Relaxed structures: Fm-3m LaSe(100) on Fm-3m Cu(110)

3 cells of LaSe(100) on 6 of Cu(110), with [011] along [1-1-2]; the film is strained by +1.6% and −4.2% in the plane and +0.5% along its normal. The learned potential PET-MAD placed the film on the substrate, for up to three pairs of terminations. DFT then relaxed up to 6 Å on each side of the interface, with the rest of the substrate held and the rest of the film rigid, and the same atoms of each slab alone.

The interface (60 Cu, 12 La and 12 Se atoms), relaxed in r2SCAN+rVV10:
84
Lattice="2.5239 3.5694 0 -10.0957 7.1388 0 0 0 36" pbc="T T F"
Cu -1.258 1.783 6.51
Cu -6.306 5.352 6.51
Cu -3.782 5.352 6.51
Cu -1.258 5.352 6.51
Cu -8.83 8.921 6.51
Cu -6.306 8.921 6.51
Cu -5.044 3.568 7.645
Cu -2.52 3.568 7.645
Cu 0.004 3.568 7.645
Cu -10.092 7.137 7.645
Cu -7.568 7.137 7.645
Cu -5.044 7.137 7.645
Cu -1.257 1.785 8.943
Cu -6.305 5.354 8.943
Cu -3.781 5.354 8.943
Cu -1.257 5.354 8.943
Cu -8.829 8.924 8.943
Cu -6.305 8.924 8.943
Cu 0.001 0 10.178
Cu -5.046 3.569 10.178
Cu -2.523 3.569 10.178
Cu 0.001 3.569 10.178
Cu -7.57 7.139 10.178
Cu -5.046 7.139 10.178
Cu -1.262 1.785 11.416
Cu 1.262 1.785 11.416
Cu -6.31 5.354 11.416
Cu -3.786 5.354 11.416
Cu -1.262 5.354 11.416
Cu -6.31 8.924 11.416
Cu -5.049 7.139 12.649
Cu -2.528 3.571 12.662
Cu -0.001 3.569 12.658
Cu -10.094 7.138 12.662
Cu -7.574 7.14 12.695
Cu -2.524 7.138 12.694
Cu -1.265 1.785 13.911
Cu -6.313 5.354 13.931
Cu -3.784 5.357 13.948
Cu -1.273 5.354 13.943
Cu -8.829 8.924 13.943
Cu -6.318 8.921 13.949
Cu -2.542 3.564 15.136
Cu -0.004 3.569 15.133
Cu -10.087 7.146 15.136
Cu -5.052 7.139 15.091
Cu -5.044 3.584 15.238
Cu -7.583 7.124 15.239
Cu -1.27 1.785 16.393
Cu -1.312 5.332 16.501
Cu -6.315 5.353 16.466
Cu -3.763 5.364 16.519
Cu -8.793 8.945 16.5
Cu -6.345 8.917 16.521
Cu -5.056 7.14 17.471
Cu 0.009 0.104 17.554
Cu -2.546 3.472 17.554
Cu -0.005 3.567 17.573
Cu -5.057 3.63 17.805
Cu -7.574 7.075 17.807
La -1.62 4.802 19.902
La -8.449 9.462 19.898
La -5.037 7.13 20.127
Se -4.61 4.165 20.322
Se -7.988 6.528 20.327
Se -1.248 1.778 20.431
Se -1.672 4.754 23.2
Se -8.399 9.509 23.2
Se -5.035 7.131 23.256
La -1.249 1.777 23.371
La -4.616 4.153 23.357
La -7.979 6.54 23.358
Se -1.249 1.777 26.334
Se -4.615 4.157 26.334
Se -7.98 6.536 26.334
La -1.67 4.752 26.378
La -5.035 7.132 26.378
La -8.4 9.511 26.378
La -1.252 1.78 29.244
La -4.617 4.16 29.244
La -7.982 6.539 29.244
Se -1.671 4.754 29.553
Se -5.036 7.133 29.553
Se -8.401 9.513 29.553

The strained slab of Fm-3m LaSe(100) alone (12 La and 12 Se atoms), relaxed in r2SCAN+rVV10:
24
Lattice="2.5239 3.5694 0 -10.0957 7.1388 0 0 0 23.04" pbc="T T F"
Se -1.247 1.782 6.795
Se -4.612 4.162 6.797
Se -7.978 6.541 6.796
La -1.667 4.756 7.13
La -5.033 7.136 7.13
La -8.398 9.515 7.13
La -1.246 1.78 9.962
La -4.612 4.159 9.965
La -7.977 6.539 9.963
Se -1.667 4.754 10.052
Se -5.032 7.134 10.052
Se -8.398 9.513 10.052
Se -1.246 1.776 13.012
Se -4.611 4.156 13.012
Se -7.977 6.536 13.012
La -1.667 4.752 13.056
La -5.032 7.131 13.056
La -8.397 9.511 13.056
La -1.248 1.779 15.921
La -4.613 4.159 15.921
La -7.979 6.539 15.921
Se -1.667 4.753 16.231
Se -5.032 7.133 16.231
Se -8.398 9.512 16.231
